Relaxed surfaces of ZrO2 (Pbca)

Miller indices refer to the conventional cell with roughly a = 5.1 Å, b = 10.1 Å, c = 5.3 Å. A slab's termination, or an adsorbate's site, needn't be the most stable one. Unless it was free, the lattice is the bulk crystal's, which may come from another functional.

A (141) slab (80 O and 40 Zr atoms), relaxed in r2SCAN with the first 48 atoms held:
120
Lattice="7.3333 0 0 -0.4838 17.7969 0 0 0 24.7585" pbc="T T F"
O 7.189 4.988 10.484
O 5.1 13.865 10.499
O 2.685 0.668 10.608
O 2.581 6.191 10.627
Zr 6.207 3.037 10.665
O 2.513 9.486 10.664
Zr 5.944 11.918 10.677
Zr 2.799 2.831 10.807
Zr 2.536 11.712 10.819
O 6.336 0.909 10.986
O 4.475 4.228 11.007
O 6.195 9.753 11.024
O 0.655 8.044 11.656
O 2.375 13.569 11.673
O 0.513 16.888 11.694
Zr 4.313 6.085 11.861
Zr 4.05 14.966 11.873
Zr 0.905 5.879 12.003
O 4.337 8.311 12.017
Zr 0.642 14.76 12.015
O 4.268 11.606 12.054
O 4.165 17.129 12.072
O 1.749 3.932 12.182
O -0.339 12.809 12.196
O 3.643 1.969 12.562
O 1.555 10.847 12.577
Zr 2.661 0.019 12.743
O 6.369 3.172 12.705
O 6.3 6.467 12.742
O 5.989 15.446 12.686
Zr 2.398 8.899 12.755
Zr 6.324 8.693 12.898
Zr 6.103 17.61 12.885
O 0.929 1.21 13.085
O 2.649 6.734 13.102
O 2.307 15.688 13.065
O 4.443 5.026 13.735
O 6.162 10.55 13.752
O 4.301 13.87 13.772
Zr 0.768 3.067 13.939
Zr 0.505 11.947 13.952
Zr 4.693 2.861 14.081
O 0.791 5.293 14.095
O 0.723 8.588 14.132
Zr 4.43 11.741 14.094
O 0.619 14.111 14.15
O 5.537 0.914 14.26
O 3.449 9.791 14.275
O 2.741 2.789 6.801
O 2.558 11.807 6.885
O 0.751 14.282 7.362
O 0.887 5.19 7.595
O 4.393 14.499 7.717
O 4.461 5.44 7.804
Zr 1.052 3.068 7.941
Zr 4.235 3.434 7.883
Zr 4.119 12.521 7.936
O 0.343 1.208 7.964
Zr 0.975 12.439 7.951
O 3.365 17.214 8.11
O 6.193 12.542 8.331
O 6.303 3.681 8.421
O 3.251 8.028 8.4
Zr 2.479 15.471 8.381
Zr 2.482 6.224 8.614
O 6.124 9.175 8.623
O 0.7 16.427 8.613
Zr 6.464 5.81 8.731
Zr 6.414 14.903 8.717
O 2.661 3.976 9.046
O 0.637 7.246 8.957
O 2.538 13.129 9.079
O 4.538 2.115 9.512
O 4.198 11.161 9.533
O 5.766 16.627 9.555
Zr 0.645 0.228 9.711
O 0.708 11.239 9.719
Zr 4.471 8.833 9.763
Zr 0.422 9.077 9.824
Zr 4.071 17.736 9.901
O 0.879 2.478 10.025
O 5.268 6.894 10.062
O 0.304 14.211 10.068
O 3.055 15.812 10.232
O -0.235 16.763 14.527
O 3 0.567 14.691
O 5.369 7.884 14.696
O 2.424 12.3 14.733
Zr 2.882 5.702 14.935
Zr 6.082 14.84 14.858
O 2.596 3.539 15.04
Zr 6.166 5.945 14.996
Zr 2.658 14.55 15.048
O 6.439 3.617 15.226
O 6.099 12.663 15.246
O 4.388 15.949 15.204
O 0.766 1.649 15.679
O 0.643 10.802 15.712
O 2.667 7.533 15.801
Zr 4.173 8.968 16.028
Zr 3.739 17.672 16.041
O 4.513 5.603 16.135
Zr 0.822 8.555 16.144
O 2.12 16.149 16.145
O 4.334 11.098 16.338
O 4.444 2.236 16.427
O 0.053 6.751 16.358
Zr 0.341 17.105 16.378
O 6.788 15.362 16.648
Zr 2.328 2.34 16.808
Zr 6.518 2.257 16.823
Zr 2.252 11.71 16.818
O 2.961 13.57 16.794
Zr 6.402 11.344 16.876
O 6.244 0.28 17.041
O 6.177 9.339 16.955
O 2.417 9.588 17.163
O 2.553 0.497 17.397
O 0.746 2.972 17.874
O 0.563 11.989 17.958
